Relaxed structures from a DFT study of gaseous InMe3(CO); name: carbonyltrimethylindium

They can include metastable forms and fragments. An ion may have rearranged or come apart. Learned potentials proposed many of the starting structures.

The neutral form of InMe3(CO) (4 C, 9 H, 1 In and 1 O atoms, singlet), relaxed in ωB97X-D3(BJ):
15
pbc="F F F"
In 0.267 0.168 0.145
C 1.521 -0.215 -1.569
H 2.513 0.243 -1.422
H 1.093 0.214 -2.488
H 1.676 -1.295 -1.725
C 0.35 -1.15 1.852
H 1.171 -0.847 2.523
H -0.583 -1.117 2.436
H 0.539 -2.192 1.551
C -0.843 2.014 0.268
H -0.216 2.803 0.714
H -1.738 1.907 0.902
H -1.158 2.365 -0.727
C -1.865 -1.18 -0.989
O -2.727 -1.718 -1.472

The cation of InMe3(CO) (4 C, 9 H, 1 In and 1 O atoms, charge +1, doublet), relaxed in ωB97X-D3(BJ):
15
pbc="F F F"
In -0.131 0.241 0.606
C 1.5 -0.085 -1.38
H 2.29 0.558 -0.977
H 0.864 0.32 -2.174
H 1.633 -1.17 -1.313
C 0.528 -1.391 1.741
H 1.498 -1.158 2.203
H -0.204 -1.606 2.533
H 0.636 -2.276 1.098
C -0.852 2.118 0.017
H -0.106 2.893 0.244
H -1.779 2.342 0.565
H -1.06 2.119 -1.062
C -2.011 -1.168 -0.778
O -2.807 -1.737 -1.324

The anion of InMe3(CO) (4 C, 9 H, 1 In and 1 O atoms, charge -1, doublet), relaxed in ωB97X-D3(BJ):
15
pbc="F F F"
In -0.118 -0.134 -0.08
C 1.545 -0.218 -1.522
H 2.448 0.276 -1.118
H 1.284 0.284 -2.469
H 1.811 -1.264 -1.756
C 0.368 -1.131 1.823
H 1.242 -0.66 2.308
H -0.476 -1.081 2.533
H 0.608 -2.196 1.66
C -0.907 1.909 0.2
H -0.144 2.568 0.652
H -1.789 1.909 0.865
H -1.212 2.355 -0.762
C -1.774 -1.472 -1.025
O -2.887 -1.145 -1.309

The neutral form of InMe2(CO) (3 C, 6 H, 1 In and 1 O atoms, doublet), relaxed in ωB97X-D3(BJ):
11
pbc="F F F"
In 0.462 -0.985 -0.187
C -0.824 -0.895 1.582
H -1.773 -1.404 1.404
H -0.327 -1.385 2.422
H -1.019 0.147 1.85
C 1.754 0.71 -0.684
H 1.363 1.624 -0.229
H 1.822 0.846 -1.765
H 2.76 0.53 -0.299
C -1.686 0.237 -1.717
O -2.531 0.574 -2.376

The cation of InMe2(CO) (3 C, 6 H, 1 In and 1 O atoms, charge +1, singlet), relaxed in ωB97X-D3(BJ):
11
pbc="F F F"
In 0.319 -0.035 0.391
C -1.182 -0.52 1.758
H -1.674 -1.441 1.441
H -0.754 -0.66 2.751
H -1.915 0.287 1.789
C 1.992 0.425 -0.768
H 1.859 1.412 -1.216
H 2.097 -0.318 -1.561
H 2.889 0.425 -0.149
C -1.465 0.174 -1.786
O -2.166 0.25 -2.652

The anion of InMe2(CO) (3 C, 6 H, 1 In and 1 O atoms, charge -1, singlet), relaxed in ωB97X-D3(BJ):
11
pbc="F F F"
In -0.689 0.906 0.649
C 1.197 -0.208 1.311
H 1.476 -0.996 0.6
H 2.019 0.522 1.332
H 1.119 -0.647 2.313
C -0.082 0.999 -1.553
H 0.737 1.729 -1.64
H 0.302 0.034 -1.906
H -0.89 1.323 -2.22
C -2.125 -1.566 0.38
O -3.064 -2.095 0.734
